Relaxed surfaces of CaLiBaKH6 (F-43m)

Miller indices refer to the conventional cell with roughly a = 8.4 Å. A slab's termination, or an adsorbate's site, needn't be the most stable one. Unless it was free, the lattice is the bulk crystal's, which may come from another functional.

A (111) slab (9 Ba, 9 Ca, 54 H, 9 K and 9 Li atoms), relaxed in r2SCAN with the first 30 atoms held:
90
Lattice="10.3338 0 0 5.1669 8.9493 0 0 0 29.2465" pbc="T T F"
Ba 3.445 0 12.822
H 8.683 0 12.771
H 0.826 1.43 12.771
H 5.992 1.553 12.771
H 3.516 2.983 12.771
Ba 8.611 2.983 12.822
H 5.992 4.413 12.771
H 11.159 4.536 12.771
Ba 3.445 5.966 12.822
H 8.683 5.966 12.771
H 11.159 7.396 12.771
H 5.992 7.519 12.771
Ca 6.889 0 14.039
Ca 1.722 2.983 14.039
Ca 6.889 5.966 14.039
K 0 0 15.257
H 5.096 0 15.308
H 2.619 1.43 15.308
H 7.786 1.553 15.308
K 5.167 2.983 15.257
H 10.263 2.983 15.308
H 7.786 4.413 15.308
H 2.619 4.536 15.308
H 5.096 5.966 15.308
K 10.334 5.966 15.257
H 12.953 7.396 15.308
H 7.786 7.519 15.308
Li 3.445 0 16.475
Li 8.611 2.983 16.475
Li 3.445 5.966 16.475
H 3.003 1.563 7.996
H 10.186 2.584 7.996
H 7.478 4.148 7.997
H 12.645 4.802 7.996
H 5.02 6.365 7.997
H 8.169 7.386 7.997
Ba 0.739 0 8.203
Ba 4.797 3.623 8.203
Ba 9.964 5.326 8.203
H 8.544 0 8.426
H 6.062 1.433 8.426
H 11.229 7.516 8.426
Ca 4.283 0 8.973
Ca 8.192 2.257 8.973
Ca 13.359 6.692 8.973
K 1.722 2.983 10.371
K 6.889 5.966 10.37
H 1.929 0 10.484
H 9.369 4.295 10.484
H 4.202 4.654 10.484
K 6.889 0 10.72
H 4.334 1.476 10.679
H 9.445 1.475 10.679
H 6.89 2.95 10.68
H 12.056 5.998 10.679
H 9.501 7.475 10.68
H 14.611 7.474 10.68
Li 10.292 0 11.638
Li 5.188 2.947 11.638
Li 10.355 6.002 11.638
Ba 6.889 0 17.508
Ba 1.722 2.983 17.505
Ba 6.889 5.966 17.506
H 1.769 0.155 17.763
H 4.417 1.373 17.762
H 9.314 1.455 17.762
H 6.936 3.137 17.763
H 4.148 4.438 17.763
H 9.583 4.356 17.763
H 12.103 6.122 17.762
H 4.416 7.34 17.763
H 9.316 7.421 17.763
Ca 0 0 19.114
Ca 5.167 2.983 19.114
Ca 10.334 5.966 19.114
K 3.445 0 19.936
K 8.612 2.983 19.936
K 3.444 5.966 19.936
H 6.338 1.51 20.227
H 11.023 1.75 20.227
H 3.306 2.705 20.227
H 11.505 4.494 20.227
H 5.857 4.734 20.226
H 8.473 5.688 20.226
H 6.338 7.477 20.226
H 11.024 7.717 20.227
H 13.639 8.672 20.227
Li 6.889 0 20.811
Li 1.722 2.983 20.81
Li 6.889 5.966 20.81
